Relaxed structures from a DFT study of the aqueous cleavage of the Si-Ge bond of Si(OSiH3)3-GeH3 (a cluster model of SiGe under its native oxide) by HF; 3 further explicit waters

They can include metastable forms and fragments. Learned potentials proposed many of the starting structures.

The reactants' complex (1 F, 1 Ge, 19 H, 6 O and 4 Si atoms, singlet), relaxed in B3LYP-D4 in a continuum of water:
31
pbc="F F F"
Si -0.704 3.674 -1.584
O -0.646 2.071 -1.211
Si 0.027 0.755 -0.528
O -0.684 -0.538 -1.269
Si -1.686 -0.73 -2.589
O -0.383 0.697 1.057
Si -1.748 0.939 1.978
Ge 2.393 0.723 -0.763
F -0.949 -2.441 2.512
O 2.386 -2.749 0.808
O -0.248 -2.895 0.249
O 1.463 -0.985 2.738
H 0.673 4.199 -1.746
H -1.395 4.404 -0.495
H -1.456 3.823 -2.85
H -3.001 -0.108 -2.314
H -1.837 -2.186 -2.792
H -1.067 -0.1 -3.777
H -2.178 2.35 1.84
H -1.389 0.651 3.382
H -2.832 0.042 1.517
H 3.076 0.85 0.61
H 2.851 -0.586 -1.431
H 2.83 1.906 -1.648
H -0.688 -2.632 1.536
H 2.207 -2.062 1.496
H 2.901 -2.294 0.123
H -0.443 -2.115 -0.311
H 0.745 -2.904 0.337
H 0.664 -1.526 2.897
H 1.118 -0.233 2.225

The products' complex (1 F, 1 Ge, 19 H, 6 O and 4 Si atoms, singlet), relaxed in B3LYP-D4 in a continuum of water:
31
pbc="F F F"
Si 0.554 2.3 -1.657
O -0.381 1.684 -0.441
Si -1.077 0.459 0.326
O -0.04 -0.397 1.23
Si 1.553 -0.443 1.719
O -1.975 -0.49 -0.605
Si -2.289 -1.226 -2.05
Ge 0.577 3.784 2.181
F -2.11 1.121 1.366
O 0.957 -0.891 -1.597
O -1.017 -3.158 1.264
O 0.807 -3.544 -0.776
H 0.165 1.696 -2.95
H 0.3 3.758 -1.693
H 1.983 2.05 -1.377
H 2.31 0.644 1.064
H 2.105 -1.764 1.355
H 1.58 -0.274 3.189
H -1.761 -0.411 -3.166
H -3.763 -1.329 -2.164
H -1.698 -2.58 -2.069
H 1.659 3.727 1.09
H -0.749 4.267 1.571
H 0.386 2.383 2.786
H 1.02 4.756 3.29
H 1.084 -0.898 -2.556
H 0.924 -1.843 -1.343
H -0.804 -2.221 1.429
H 0.146 -3.49 -0.045
H -0.813 -3.611 2.097
H 0.367 -4.059 -1.469

An intermediate (1 F, 1 Ge, 19 H, 6 O and 4 Si atoms, singlet), relaxed in B3LYP-D4 in a continuum of water:
31
pbc="F F F"
Si 1.128 3.54 0.572
O 0.256 2.183 0.246
Si 0.071 0.678 0.944
O -1.048 0.223 -0.4
Si -1.573 1.204 -1.628
O 1.155 -0.517 0.461
Si 2.471 -1.153 1.245
Ge -1.577 0.201 2.613
F 1.154 1.132 2.261
O -1.745 -2.154 -0.374
O 1.4 -1.187 -2.226
O -0.498 -3.064 -2.344
H 0.825 4.511 -0.507
H 2.584 3.261 0.574
H 0.74 4.133 1.875
H -0.471 1.634 -2.521
H -2.3 2.391 -1.121
H -2.519 0.377 -2.42
H 3.591 -0.186 1.316
H 2.9 -2.319 0.436
H 2.113 -1.615 2.606
H -2.947 -0.267 2.064
H -1.857 1.443 3.495
H -1.092 -0.902 3.586
H 1.27 -0.421 -2.806
H -1.478 -1.118 -0.379
H -2.707 -2.227 -0.5
H 1.247 -0.853 -1.312
H 0.248 -2.401 -2.387
H -1.262 -2.601 -1.199
H -0.08 -3.923 -2.171

An intermediate (1 F, 1 Ge, 19 H, 6 O and 4 Si atoms, singlet), relaxed in B3LYP-D4 in a continuum of water:
31
pbc="F F F"
Si -2.763 -0.431 1.583
O -1.741 0.595 0.748
Si -0.609 1.733 0.974
O 0.11 1.594 2.395
Si 1.154 1.078 3.565
O 0.391 1.761 -0.276
Si 1.89 1.688 -0.967
Ge 0.877 -1.987 0.555
F -1.378 3.144 0.983
O -2.014 0.181 -2.098
O -0.445 -1.869 -2.31
O 1.421 -1.375 -4.071
H -2.861 -1.684 0.808
H -4.089 0.221 1.673
H -2.218 -0.67 2.936
H 0.776 -0.281 4.005
H 2.537 1.091 3.041
H 1.035 2.027 4.697
H 2 0.449 -1.763
H 2.928 1.723 0.087
H 2.027 2.868 -1.852
H 2.012 -3.009 0.998
H -0.055 -2.183 1.826
H 1.607 -0.676 1.077
H -2.942 -0.02 -2.3
H 2.052 -0.731 -3.709
H -1.078 -1.069 -2.261
H 0.031 -1.938 -1.34
H 0.275 -1.656 -2.993
H 1.069 -0.954 -4.872
H -1.998 0.381 -1.141
